Relaxed structures from a DFT study of the midpoint of the slip by 1/6[11-2] on (111) in a random fcc Cu0.75Zn0.25 alloy

They can include metastable forms and reference structures, such as a clean host or a free molecule. Learned potentials proposed many of the starting structures, and made any amorphous part.

The alloy (54 Cu and 18 Zn atoms), relaxed in r2SCAN with the slip held at 50% of its length:
72
Lattice="7.6952 -4.4428 0 0 8.8857 0 -0.6413 0.3702 12.6177" pbc="T T T"
Zn 4.525 -1.117 1.201
Cu 7.062 -1.099 1.213
Zn 0.613 1.102 1.195
Cu 3.219 1.132 1.208
Cu 5.777 1.116 1.17
Cu 4.506 3.349 1.194
Cu 7.034 3.334 1.167
Zn 1.951 3.366 1.19
Cu 5.768 5.536 1.215
Cu 0.641 5.552 1.208
Cu 3.215 5.554 1.215
Cu 1.9 7.76 1.222
Zn 7.075 1.874 3.225
Cu 7.048 -2.576 3.304
Zn 3.169 -0.371 3.294
Cu 5.778 -0.371 3.289
Cu 0.617 -0.344 3.289
Cu 1.909 1.864 3.304
Zn 4.473 1.897 3.294
Cu 0.657 4.063 3.291
Cu 3.208 4.092 3.309
Cu 5.769 4.105 3.295
Cu 1.939 6.276 3.289
Cu 4.502 6.282 3.3
Cu 7.051 -4.054 5.375
Cu 5.786 -1.874 5.379
Zn 7.059 0.327 5.356
Cu 1.923 0.391 5.392
Cu 4.479 0.371 5.385
Cu 0.669 2.575 5.37
Cu 3.206 2.604 5.397
Cu 5.769 2.609 5.382
Cu 1.939 4.8 5.389
Cu 4.499 4.793 5.391
Zn 3.257 7.002 5.423
Zn 0.658 7.064 5.381
Zn 7.089 -1.175 7.485
Cu 4.499 -1.125 7.488
Cu 0.653 1.106 7.465
Cu 3.185 1.125 7.451
Zn 5.716 1.134 7.482
Cu 4.466 3.349 7.483
Cu 1.938 3.356 7.465
Zn 7.049 3.381 7.516
Cu 3.205 5.539 7.498
Cu 5.751 5.544 7.473
Cu 0.642 5.552 7.483
Cu 1.929 7.77 7.479
Zn 3.198 -0.385 9.528
Zn 1.903 1.914 9.545
Cu 7.038 -2.622 9.584
Cu 0.634 -0.364 9.579
Zn 5.801 -0.388 9.642
Cu 4.477 1.868 9.583
Cu 7.048 1.855 9.577
Cu 0.649 4.101 9.58
Cu 3.217 4.085 9.573
Cu 5.754 4.068 9.586
Cu 1.916 6.281 9.552
Cu 4.501 6.26 9.56
Cu 1.935 4.797 11.644
Cu 7.033 4.799 11.646
Cu 5.793 -1.881 11.695
Zn 1.9 0.408 11.708
Cu 4.481 0.375 11.669
Cu 7.046 0.364 11.691
Cu 0.618 2.614 11.655
Cu 3.211 2.604 11.674
Cu 5.742 2.58 11.652
Cu 4.512 4.775 11.665
Zn 3.257 6.946 11.654
Zn 0.591 7.003 11.67

The alloy (54 Cu and 18 Zn atoms), relaxed in r2SCAN with the slip held at 50% of its length:
72
Lattice="7.6952 -4.4428 0 0 8.8857 0 0 -0.7405 12.6173" pbc="T T T"
Cu 2.56 -1.494 1.116
Zn 5.171 -1.468 1.114
Cu 3.838 0.768 1.122
Cu 6.403 0.756 1.079
Cu 7.672 2.933 1.124
Cu 0.007 2.983 1.134
Zn 2.586 3.008 1.129
Cu 5.142 2.963 1.128
Cu 1.305 5.194 1.089
Cu 3.877 5.179 1.14
Cu 6.415 -3.73 1.16
Zn 1.235 0.723 1.194
Zn 0.015 5.203 3.181
Cu 7.687 -3.687 3.329
Zn 3.808 -1.496 3.272
Cu 6.41 -1.508 3.281
Cu 2.571 0.754 3.308
Zn 5.12 0.799 3.273
Cu 1.297 2.938 3.281
Cu 3.854 2.988 3.293
Cu 6.415 3.013 3.282
Cu 2.565 5.168 3.254
Cu 5.136 5.17 3.295
Cu 1.265 7.448 3.259
Zn 0.003 3.658 5.331
Zn 1.294 5.954 5.347
Cu 6.427 -2.989 5.382
Cu 2.564 -0.722 5.376
Cu 5.116 -0.739 5.36
Cu 1.314 1.466 5.372
Cu 3.85 1.497 5.38
Cu 6.413 1.499 5.359
Cu 2.582 3.694 5.37
Cu 5.144 3.682 5.384
Zn 3.895 5.89 5.403
Cu -0.001 8.159 5.373
Cu 3.825 0.015 7.43
Cu 2.584 2.249 7.45
Cu 5.141 -2.236 7.467
Cu 1.296 -0.004 7.453
Zn 6.354 0.021 7.454
Zn 0.038 2.159 7.479
Cu 5.109 2.238 7.471
Zn 7.687 2.268 7.501
Cu 1.28 4.44 7.457
Cu 3.85 4.431 7.481
Cu 6.395 4.434 7.474
Cu 2.564 6.658 7.453
Zn 3.839 -1.498 9.496
Zn 2.548 0.804 9.528
Cu 2.553 5.168 9.523
Cu 7.684 -3.735 9.583
Zn 6.44 -1.501 9.625
Cu 7.684 0.741 9.552
Cu 5.122 0.757 9.562
Cu 1.294 2.985 9.567
Cu 3.86 2.978 9.561
Cu 6.396 2.962 9.583
Cu 5.137 5.155 9.554
Cu 1.27 7.412 9.563
Cu 5.12 -0.732 11.649
Cu 3.864 1.5 11.647
Cu 6.385 1.473 11.642
Cu 2.571 3.687 11.627
Zn 1.224 5.889 11.632
Zn 3.872 5.851 11.64
Cu 6.438 -3 11.677
Cu 7.69 -0.761 11.662
Zn 2.558 -0.705 11.672
Cu 1.269 1.49 11.662
Cu 5.149 3.676 11.661
Cu 7.675 3.69 11.665

The alloy (54 Cu and 18 Zn atoms), relaxed in r2SCAN with the slip held at 50% of its length:
72
Lattice="7.6952 -4.4428 0 0 8.8857 0 0.6413 0.3702 12.62" pbc="T T T"
Zn 5.175 -1.481 1.126
Cu 7.698 -1.466 1.119
Zn 1.232 0.739 1.144
Cu 3.853 0.759 1.112
Cu 6.415 0.751 1.096
Zn 2.589 2.996 1.112
Cu 5.146 2.97 1.102
Cu 7.674 2.963 1.092
Cu 1.291 5.18 1.097
Cu 3.871 5.173 1.121
Cu 6.404 5.168 1.115
Cu 2.558 7.39 1.107
Zn 7.725 1.508 3.148
Cu 7.675 -2.945 3.219
Zn 3.805 -0.743 3.208
Cu 6.436 -0.728 3.224
Cu 2.544 1.49 3.216
Zn 5.115 1.531 3.22
Cu 1.292 3.685 3.192
Cu 3.858 3.719 3.224
Cu 6.413 3.741 3.196
Cu 2.581 5.895 3.175
Cu 5.139 5.917 3.212
Cu 1.256 8.163 3.191
Cu 0.642 0.382 5.342
Cu 1.954 2.582 5.346
Cu 7.037 2.605 5.339
Zn 0.641 4.764 5.321
Zn 1.93 7.054 5.323
Zn 4.557 -1.874 5.389
Cu 7.076 -1.882 5.361
Cu 3.213 0.392 5.365
Cu 5.757 0.371 5.366
Cu 4.487 2.609 5.381
Cu 3.223 4.812 5.359
Cu 5.781 4.793 5.363
Cu 3.207 -1.12 7.434
Cu 1.938 1.106 7.432
Cu 4.465 1.126 7.429
Zn 6.994 1.133 7.445
Cu 3.222 3.362 7.439
Cu 1.921 5.553 7.441
Cu 7.037 -3.344 7.452
Cu 5.787 -1.128 7.459
Zn 0.678 3.269 7.459
Cu 5.749 3.35 7.458
Cu 4.491 5.543 7.465
Zn 0.633 7.822 7.473
Cu 5.78 -2.623 9.538
Cu 1.915 -0.366 9.541
Zn 4.482 -0.389 9.484
Zn 3.186 1.916 9.513
Cu 4.499 4.089 9.545
Cu 0.631 6.297 9.537
Cu 3.196 6.278 9.512
Zn 7.081 -0.387 9.613
Cu 0.63 1.819 9.555
Cu 5.764 1.868 9.557
Cu 1.933 4.102 9.553
Cu 7.039 4.069 9.561
Zn 4.516 -1.923 11.631
Cu 0.62 0.36 11.63
Cu 1.904 2.606 11.636
Cu 4.504 2.61 11.636
Cu 7.03 2.579 11.634
Cu 3.21 4.797 11.622
Cu 5.788 4.783 11.637
Zn 1.869 6.995 11.622
Cu 7.077 -1.885 11.656
Zn 3.203 0.405 11.653
Cu 5.765 0.376 11.653
Cu 0.634 4.796 11.659

The alloy (54 Cu and 18 Zn atoms), relaxed in r2SCAN with the slip held at 50% of its length:
72
Lattice="7.6952 -4.4428 0 0 8.8857 0 -0.6413 0.3702 12.6155" pbc="T T T"
Zn 5.168 -1.48 1.102
Zn 1.235 0.737 1.141
Cu 3.852 0.758 1.094
Cu 6.415 0.75 1.069
Cu 0.005 2.978 1.111
Zn 2.589 2.994 1.098
Cu 5.147 2.974 1.079
Cu 1.293 5.178 1.089
Cu 3.868 5.177 1.112
Cu 6.407 5.171 1.104
Cu -0.019 7.406 1.077
Cu 2.555 7.385 1.1
Zn 0.027 5.937 3.12
Cu 5.146 -2.97 3.195
Cu 1.261 -0.727 3.195
Zn 3.801 -0.74 3.197
Cu 6.418 -0.736 3.193
Cu -0.012 1.504 3.212
Cu 2.549 1.496 3.214
Zn 5.109 1.529 3.19
Cu 1.297 3.694 3.194
Cu 3.856 3.722 3.201
Cu 6.414 3.734 3.181
Cu 2.581 5.905 3.184
Cu 6.426 -2.237 5.282
Cu -0.003 0.021 5.258
Cu 2.547 0.022 5.304
Cu 5.112 0 5.27
Cu 1.301 2.212 5.28
Cu 3.842 2.235 5.3
Cu 6.421 2.229 5.255
Zn 0.013 4.408 5.273
Cu 2.594 4.429 5.28
Cu 5.152 4.417 5.28
Zn 3.903 6.624 5.322
Zn 1.294 6.692 5.302
Cu 4.5 -1.116 7.436
Cu 0.661 1.093 7.411
Cu 3.187 1.127 7.411
Zn 5.714 1.139 7.401
Cu 1.942 3.353 7.417
Cu 4.461 3.362 7.444
Zn 7.055 3.37 7.43
Cu 0.633 5.547 7.444
Cu 5.755 5.545 7.435
Cu 1.93 7.77 7.446
Zn 7.089 -1.18 7.457
Cu 3.196 5.549 7.457
Cu 7.043 -2.627 9.54
Zn 3.203 -0.386 9.472
Zn 1.903 1.911 9.492
Cu 4.485 1.869 9.53
Cu 7.043 1.855 9.517
Cu 0.652 4.096 9.536
Cu 3.214 4.091 9.532
Cu 5.757 4.068 9.536
Cu 1.913 6.279 9.506
Cu 4.498 6.267 9.52
Cu 0.625 8.516 9.528
Zn 5.798 -0.382 9.589
Cu 5.795 -1.883 11.636
Zn 1.919 0.402 11.636
Cu 4.484 0.379 11.629
Cu 7.05 0.35 11.637
Cu 0.623 2.604 11.623
Cu 3.222 2.609 11.611
Cu 5.747 2.581 11.608
Cu 1.927 4.795 11.608
Cu 4.505 4.788 11.616
Cu 7.031 4.804 11.615
Zn 0.585 6.993 11.609
Zn 3.232 6.963 11.613

The alloy (54 Cu and 18 Zn atoms), relaxed in r2SCAN with the slip held at 50% of its length:
72
Lattice="7.6952 -4.4428 0 0 8.8857 0 0 -0.7405 12.6144" pbc="T T T"
Cu 6.409 -3.716 1.091
Cu 2.555 -1.498 1.078
Zn 5.17 -1.483 1.08
Zn 1.236 0.737 1.114
Cu 6.414 0.748 1.059
Cu 3.852 0.758 1.072
Cu 0.007 2.976 1.089
Zn 2.59 2.996 1.085
Cu 5.144 2.973 1.074
Cu 7.673 2.965 1.063
Cu 1.292 5.18 1.076
Cu 3.868 5.178 1.098
Zn 0.022 5.94 3.107
Cu 5.145 -2.97 3.179
Cu 7.686 -2.944 3.193
Cu 1.26 -0.724 3.172
Zn 3.808 -0.74 3.17
Cu 6.419 -0.741 3.172
Cu 2.553 1.496 3.194
Zn 5.11 1.526 3.179
Cu 1.298 3.693 3.178
Cu 3.852 3.725 3.197
Cu 6.409 3.734 3.174
Cu 2.581 5.908 3.165
Zn 0.003 4.402 5.246
Cu 7.692 -4.425 5.254
Zn 3.899 -2.257 5.304
Cu 6.431 -2.24 5.26
Cu 2.568 0.018 5.266
Cu 5.12 0.003 5.265
Cu 1.313 2.207 5.256
Cu 3.846 2.234 5.286
Cu 6.407 2.239 5.268
Cu 2.581 4.427 5.279
Cu 5.142 4.425 5.27
Zn 1.295 6.69 5.267
Cu 6.386 -3.702 7.343
Cu 2.565 -1.482 7.346
Cu 1.293 0.733 7.323
Cu 3.839 0.743 7.332
Cu 5.15 -1.482 7.357
Zn 6.362 0.771 7.374
Zn 0.039 2.898 7.369
Cu 2.576 2.961 7.374
Cu 5.106 2.982 7.368
Zn 7.682 3.023 7.404
Cu 1.28 5.179 7.368
Cu 3.843 5.162 7.381
Zn 3.844 -1.513 9.448
Cu -0.001 0.716 9.498
Cu 5.111 0.749 9.525
Cu 7.68 0.749 9.513
Zn 2.547 0.823 9.468
Cu 6.396 2.949 9.536
Cu 1.285 3.001 9.534
Cu 3.858 2.99 9.52
Cu 5.15 5.144 9.504
Cu 2.553 5.165 9.493
Cu 1.283 7.401 9.515
Zn 6.43 -1.501 9.566
Cu 6.439 -2.997 11.615
Cu 7.685 -0.759 11.622
Zn 2.562 -0.706 11.608
Cu 5.125 -0.736 11.61
Cu 1.265 1.495 11.599
Cu 3.86 1.5 11.597
Cu 6.385 1.468 11.604
Cu 2.568 3.686 11.597
Cu 5.148 3.674 11.611
Cu 7.676 3.697 11.594
Zn 1.225 5.884 11.597
Zn 3.877 5.85 11.591

The alloy (54 Cu and 18 Zn atoms), relaxed in r2SCAN with the slip held at 50% of its length:
72
Lattice="7.6952 -4.4428 0 0 8.8857 0 0.6413 0.3702 12.6217" pbc="T T T"
Cu 6.417 0.75 1.047
Cu 7.672 2.964 1.045
Cu 1.287 5.174 1.044
Cu 2.547 7.386 1.044
Zn 5.17 -1.485 1.067
Cu 7.707 -1.468 1.081
Zn 1.239 0.735 1.093
Cu 3.853 0.763 1.062
Zn 2.592 3 1.063
Cu 5.145 2.977 1.061
Cu 3.866 5.178 1.07
Cu 6.41 5.168 1.081
Zn 7.72 1.496 3.089
Cu 2.583 5.908 3.134
Cu 7.686 -2.944 3.181
Zn 3.805 -0.74 3.151
Cu 6.417 -0.743 3.159
Cu 2.55 1.499 3.172
Zn 5.111 1.525 3.165
Cu 1.297 3.696 3.157
Cu 3.854 3.725 3.175
Cu 6.412 3.733 3.16
Cu 5.143 5.912 3.162
Cu 1.262 8.165 3.151
Cu 6.429 -2.246 5.249
Zn 7.698 -0.043 5.23
Cu 1.309 2.207 5.243
Cu 2.581 4.433 5.249
Cu 7.693 4.458 5.242
Zn 1.3 6.691 5.238
Cu 2.565 0.023 5.253
Cu 5.121 0.001 5.255
Cu 3.845 2.235 5.262
Cu 6.408 2.237 5.254
Cu 5.144 4.423 5.258
Zn 3.902 6.633 5.282
Cu 1.292 0.733 7.325
Cu 3.829 0.757 7.316
Cu 2.578 2.986 7.328
Cu 1.281 5.184 7.349
Cu 6.391 5.172 7.342
Cu 2.568 7.4 7.327
Cu 5.15 -1.495 7.354
Zn 7.732 -1.544 7.364
Zn 6.361 0.765 7.366
Cu 5.105 2.978 7.353
Zn 7.688 3.008 7.382
Cu 3.844 5.17 7.351
Zn 3.829 -0.763 9.363
Zn 2.53 1.533 9.4
Cu 3.857 3.711 9.43
Cu 2.562 5.909 9.405
Cu 5.123 5.89 9.422
Cu 1.267 8.156 9.432
Cu 7.665 -2.993 9.455
Zn 6.459 -0.747 9.527
Cu 5.126 1.495 9.462
Cu 7.709 1.497 9.466
Cu 1.313 3.729 9.452
Cu 6.391 3.699 9.458
Zn 4.514 -1.912 11.582
Cu 7.098 -1.889 11.63
Cu 0.626 0.353 11.592
Zn 3.232 0.405 11.593
Cu 5.78 0.389 11.622
Cu 1.922 2.597 11.597
Cu 4.509 2.626 11.589
Cu 7.011 2.586 11.595
Cu 0.613 4.77 11.597
Cu 3.195 4.799 11.565
Cu 5.787 4.801 11.593
Zn 1.834 6.974 11.567

The alloy (54 Cu and 18 Zn atoms), relaxed in r2SCAN with the slip held at 50% of its length:
72
Lattice="7.6951 -4.4428 0 0 8.8855 0 -0.6413 0.3702 12.616" pbc="T T T"
Zn 1.927 3.277 1.147
Cu 4.497 -1.102 1.232
Cu 7.038 -1.125 1.191
Zn 1.909 -1.046 1.175
Cu 0.61 1.12 1.197
Cu 3.229 1.108 1.201
Cu 5.755 1.125 1.233
Cu 4.505 3.337 1.191
Cu 7.031 3.368 1.225
Cu 3.188 5.549 1.21
Zn 0.58 5.554 1.175
Cu 5.766 5.552 1.188
Zn 4.545 -2.567 3.292
Cu 7.074 -2.59 3.285
Cu 3.204 -0.358 3.282
Cu 5.809 -0.359 3.277
Cu 0.628 -0.34 3.306
Cu 1.919 1.831 3.28
Cu 4.505 1.844 3.283
Cu 7.039 1.866 3.302
Zn 3.232 4.045 3.283
Cu 0.64 4.061 3.279
Cu 5.791 4.077 3.295
Zn 1.905 6.315 3.326
Zn 4.51 0.322 5.337
Cu 0.641 2.58 5.349
Cu 7.048 -4.056 5.389
Cu 5.78 -1.876 5.374
Cu 1.921 0.374 5.383
Cu 7.065 0.363 5.36
Zn 3.195 2.607 5.395
Cu 5.767 2.617 5.378
Cu 1.913 4.808 5.401
Cu 4.502 4.818 5.405
Cu 3.207 7.022 5.411
Zn 0.614 7.059 5.428
Zn 7.076 -1.162 7.417
Cu 4.484 -1.129 7.481
Cu 0.631 1.089 7.475
Zn 3.163 1.092 7.538
Zn 5.807 1.173 7.483
Cu 1.931 3.332 7.48
Cu 4.49 3.356 7.498
Cu 7.05 3.363 7.502
Cu 0.656 5.544 7.473
Cu 3.216 5.546 7.468
Cu 5.763 5.54 7.476
Cu 1.92 7.77 7.487
Zn 1.929 6.313 9.543
Cu 7.047 -2.623 9.564
Cu 0.632 -0.355 9.573
Cu 3.193 -0.377 9.6
Zn 5.736 -0.402 9.59
Cu 1.92 1.843 9.588
Cu 4.483 1.867 9.591
Cu 7.062 1.869 9.58
Zn 0.671 4.04 9.599
Cu 3.227 4.061 9.566
Cu 5.773 4.081 9.569
Cu 4.494 6.259 9.559
Cu 1.909 0.391 11.643
Cu 0.623 2.559 11.649
Cu 7.058 -4.068 11.662
Cu 5.791 -1.88 11.668
Zn 4.46 0.4 11.722
Cu 7.057 0.355 11.651
Cu 3.175 2.614 11.664
Zn 5.785 2.634 11.678
Cu 1.938 4.809 11.659
Cu 4.495 4.807 11.657
Cu 0.657 7.04 11.654
Zn 3.234 7.004 11.705

The alloy (54 Cu and 18 Zn atoms), relaxed in r2SCAN with the slip held at 50% of its length:
72
Lattice="7.6951 -4.4428 0 0 8.8855 0 0 -0.7405 12.6154" pbc="T T T"
Cu 6.415 -3.703 1.106
Cu 5.148 -1.482 1.146
Cu 7.676 -1.493 1.11
Cu 1.249 0.749 1.123
Zn 2.553 2.915 1.075
Cu 5.136 2.969 1.115
Cu 7.682 2.993 1.141
Zn 1.222 5.186 1.099
Cu 3.847 5.178 1.126
Zn 2.55 -1.415 1.159
Cu 3.853 0.75 1.161
Cu 6.4 0.745 1.152
Cu 3.851 -1.467 3.27
Cu 6.455 -1.466 3.258
Cu 0.013 0.747 3.271
Cu 2.552 0.718 3.277
Cu 5.153 0.726 3.279
Cu 7.687 0.747 3.288
Cu 1.285 2.946 3.264
Zn 3.874 2.924 3.265
Cu 6.427 2.965 3.274
Zn 2.55 5.212 3.3
Zn 5.184 5.221 3.265
Cu 1.257 7.435 3.308
Zn 5.155 -0.79 5.322
Cu 1.282 1.469 5.341
Cu 0.015 3.691 5.345
Cu 6.421 -2.986 5.355
Cu 2.562 -0.738 5.375
Zn 3.837 1.495 5.384
Cu 6.409 1.508 5.359
Cu 2.558 3.699 5.377
Cu 5.139 3.71 5.383
Cu 7.684 3.719 5.377
Zn 1.254 5.947 5.413
Cu 3.848 5.915 5.39
Zn 0.021 2.169 7.402
Cu 3.858 4.437 7.448
Cu 5.125 -2.237 7.463
Cu 1.271 -0.023 7.465
Zn 3.801 -0.018 7.526
Zn 6.45 0.063 7.458
Cu 2.573 2.223 7.465
Cu 5.132 2.248 7.478
Cu 7.691 2.25 7.487
Cu 1.299 4.43 7.453
Cu 6.404 4.429 7.455
Cu 2.561 6.658 7.472
Cu 5.138 5.147 9.537
Zn 2.567 5.199 9.523
Cu 7.686 -3.73 9.553
Cu 3.829 -1.485 9.587
Zn 6.377 -1.512 9.57
Cu 2.558 0.732 9.579
Cu 5.131 0.755 9.564
Zn 1.309 2.929 9.585
Cu 3.869 2.95 9.551
Cu 6.416 2.971 9.55
Cu 0.013 5.199 9.562
Cu 1.273 7.422 9.562
Cu 7.683 -0.748 11.643
Cu 1.258 1.461 11.645
Cu 3.842 1.486 11.634
Cu 2.571 3.688 11.646
Cu 5.139 3.694 11.643
Cu 1.296 5.941 11.649
Cu 0.007 8.16 11.642
Cu 6.418 -2.985 11.657
Cu 2.545 -0.719 11.654
Zn 5.107 -0.717 11.698
Zn 6.445 1.522 11.653
Zn 3.872 5.881 11.664

The alloy (54 Cu and 18 Zn atoms), relaxed in r2SCAN with the slip held at 50% of its length:
72
Lattice="7.6951 -4.4428 0 0 8.8855 0 0.6413 0.3702 12.6188" pbc="T T T"
Cu 5.149 -1.472 1.118
Cu 7.675 -1.5 1.088
Cu 1.252 0.737 1.103
Cu 3.855 0.752 1.134
Cu 6.392 0.752 1.116
Zn 2.553 2.911 1.07
Cu 5.135 2.972 1.111
Cu 7.679 2.991 1.126
Zn 1.221 5.18 1.085
Cu 3.852 5.184 1.127
Cu 6.412 5.184 1.098
Zn 2.558 7.471 1.139
Cu 7.736 -2.965 3.187
Cu 3.882 -0.723 3.218
Cu 6.458 -0.721 3.16
Cu 2.554 1.445 3.193
Cu 5.135 1.489 3.193
Cu 7.665 1.499 3.192
Cu 1.266 3.683 3.18
Zn 3.843 3.675 3.205
Cu 6.426 3.719 3.194
Zn 5.211 5.964 3.223
Cu 1.269 8.159 3.236
Zn 2.537 5.928 3.259
Cu 7.037 -1.883 5.309
Zn 5.777 0.315 5.289
Cu 1.926 2.58 5.313
Cu 7.065 2.622 5.338
Cu 0.65 4.804 5.312
Cu 4.469 -1.873 5.384
Cu 0.632 0.396 5.364
Cu 3.198 0.379 5.359
Zn 4.509 2.609 5.381
Cu 3.207 4.802 5.391
Cu 5.786 4.815 5.382
Zn 1.908 7.072 5.417
Cu 7.045 -3.339 7.444
Cu 5.764 -1.131 7.438
Zn 7.089 1.175 7.429
Zn 0.658 3.277 7.364
Cu 1.934 5.54 7.442
Cu 4.499 5.544 7.449
Cu 3.205 -1.115 7.467
Cu 1.916 1.091 7.451
Zn 4.447 1.089 7.506
Cu 3.213 3.326 7.455
Cu 5.779 3.362 7.473
Cu 0.637 7.81 7.475
Cu 5.778 -2.627 9.527
Cu 1.913 -0.352 9.55
Zn 7.021 -0.403 9.54
Cu 0.634 1.825 9.532
Cu 5.773 1.867 9.546
Cu 4.508 4.06 9.542
Cu 7.057 4.085 9.541
Cu 0.649 6.311 9.545
Zn 3.204 6.309 9.513
Cu 4.474 -0.376 9.569
Cu 3.204 1.84 9.567
Zn 1.951 4.038 9.567
Cu 7.063 -1.875 11.638
Cu 0.648 0.386 11.632
Cu 3.189 0.389 11.639
Cu 1.903 2.569 11.627
Cu 4.483 2.601 11.625
Zn 7.084 2.636 11.638
Cu 0.63 4.803 11.623
Cu 3.212 4.798 11.638
Cu 5.778 4.806 11.638
Cu 1.933 7.052 11.638
Zn 4.51 -1.894 11.651
Zn 5.748 0.393 11.67

The alloy (54 Cu and 18 Zn atoms), relaxed in r2SCAN with the slip held at 50% of its length:
72
Lattice="7.6951 -4.4428 0 0 8.8855 0 -0.6413 0.3702 12.6174" pbc="T T T"
Cu 5.147 -1.47 1.1
Zn 2.552 -1.416 1.103
Cu 1.252 0.744 1.099
Cu 6.394 0.749 1.113
Cu 3.851 0.757 1.13
Cu -0.02 2.947 1.086
Zn 2.556 2.912 1.063
Cu 5.141 2.969 1.094
Zn 1.222 5.179 1.066
Cu 3.849 5.178 1.095
Cu 6.414 5.181 1.077
Cu -0.014 7.432 1.109
Zn 5.187 -2.937 3.179
Cu 1.271 -0.712 3.211
Cu 3.852 -0.727 3.182
Cu 6.446 -0.728 3.165
Cu 0.025 1.481 3.175
Cu 2.55 1.466 3.207
Cu 5.147 1.475 3.185
Cu 1.278 3.688 3.181
Zn 3.87 3.678 3.191
Cu 6.436 3.707 3.182
Cu -0.016 5.938 3.186
Zn 2.547 5.939 3.226
Cu 6.432 -2.257 5.245
Zn 5.161 -0.052 5.242
Cu 0.02 4.443 5.241
Cu -0.01 0.017 5.281
Cu 2.569 -0.002 5.291
Cu 1.258 2.217 5.284
Zn 3.825 2.242 5.304
Cu 6.408 2.24 5.264
Cu 2.548 4.447 5.302
Cu 5.141 4.441 5.295
Zn 1.255 6.694 5.324
Cu 3.86 6.651 5.303
Zn 7.088 -1.17 7.36
Cu 4.469 -1.112 7.439
Cu 0.628 1.083 7.445
Zn 5.795 1.173 7.438
Cu 1.943 3.331 7.436
Cu 7.062 3.349 7.435
Cu 0.654 5.529 7.421
Cu 3.224 5.547 7.426
Cu 5.769 5.548 7.417
Cu 1.916 7.774 7.448
Zn 3.146 1.101 7.492
Cu 4.493 3.364 7.451
Cu 7.043 -2.619 9.524
Cu 0.629 -0.354 9.532
Zn 5.739 -0.403 9.528
Cu 4.488 1.868 9.536
Cu 7.068 1.866 9.525
Cu 3.228 4.061 9.525
Cu 5.777 4.082 9.515
Zn 1.926 6.309 9.488
Cu 4.497 6.258 9.506
Cu 3.186 -0.37 9.557
Cu 1.916 1.843 9.555
Zn 0.669 4.038 9.551
Cu 7.063 -4.059 11.613
Cu 5.779 -1.874 11.625
Cu 1.906 0.393 11.625
Cu 7.04 0.359 11.61
Cu 0.619 2.569 11.619
Cu 3.2 2.601 11.611
Zn 5.805 2.636 11.618
Cu 1.927 4.796 11.615
Cu 4.497 4.805 11.615
Zn 3.229 6.99 11.624
Cu 0.651 7.05 11.612
Zn 4.464 0.397 11.659

The alloy (54 Cu and 18 Zn atoms), relaxed in r2SCAN with the slip held at 50% of its length:
72
Lattice="7.6951 -4.4428 0 0 8.8855 0 0 -0.7405 12.6161" pbc="T T T"
Zn 2.556 2.917 1.044
Zn 1.22 5.179 1.048
Cu 6.415 -3.704 1.067
Cu 5.146 -1.473 1.081
Cu 7.674 -1.494 1.069
Zn 2.552 -1.416 1.083
Cu 1.252 0.745 1.086
Cu 6.393 0.746 1.099
Cu 3.852 0.755 1.109
Cu 5.14 2.968 1.084
Cu 7.681 2.987 1.099
Cu 3.85 5.181 1.071
Zn 5.187 -2.935 3.166
Cu 1.27 -0.709 3.195
Cu 3.85 -0.729 3.165
Cu 6.445 -0.73 3.151
Cu 0.021 1.485 3.166
Cu 2.559 1.465 3.179
Cu 5.151 1.474 3.172
Cu 7.678 1.493 3.176
Cu 1.276 3.69 3.166
Zn 3.873 3.677 3.173
Cu 6.436 3.706 3.174
Zn 2.544 5.939 3.204
Cu 6.424 -2.245 5.25
Zn 5.153 -0.047 5.224
Cu 1.284 2.205 5.24
Cu 0.005 4.439 5.235
Cu 7.69 -4.424 5.271
Cu 3.845 -2.234 5.282
Cu 2.567 -0.001 5.277
Zn 3.838 2.237 5.293
Cu 6.408 2.245 5.263
Cu 2.551 4.436 5.276
Cu 5.145 4.45 5.281
Zn 1.253 6.692 5.305
Cu 5.125 -1.505 7.345
Zn 0.027 2.925 7.286
Cu 1.281 5.182 7.333
Cu 3.861 5.178 7.329
Cu 6.413 -3.71 7.35
Cu 2.561 -1.512 7.38
Cu 1.282 0.707 7.372
Zn 3.807 0.711 7.438
Zn 6.44 0.805 7.388
Cu 2.568 2.971 7.364
Cu 5.131 2.995 7.379
Cu 7.69 2.997 7.381
Cu 7.681 -3.741 9.515
Cu 3.839 -1.456 9.513
Zn 6.38 -1.519 9.497
Cu 5.139 0.752 9.537
Zn 1.304 2.914 9.539
Cu 3.863 2.948 9.515
Cu 6.416 2.968 9.514
Cu 5.131 5.145 9.482
Cu 0.022 5.193 9.525
Zn 2.568 5.216 9.451
Cu 1.271 7.429 9.516
Cu 2.553 0.729 9.554
Cu 6.419 -2.985 11.606
Cu 7.679 -0.752 11.592
Cu 2.549 -0.72 11.605
Zn 5.108 -0.718 11.639
Cu 1.257 1.459 11.609
Cu 3.841 1.493 11.6
Zn 6.443 1.523 11.611
Cu 2.565 3.69 11.591
Cu 5.14 3.695 11.603
Cu 1.297 5.94 11.593
Zn 3.873 5.885 11.592
Cu 0.01 8.155 11.609
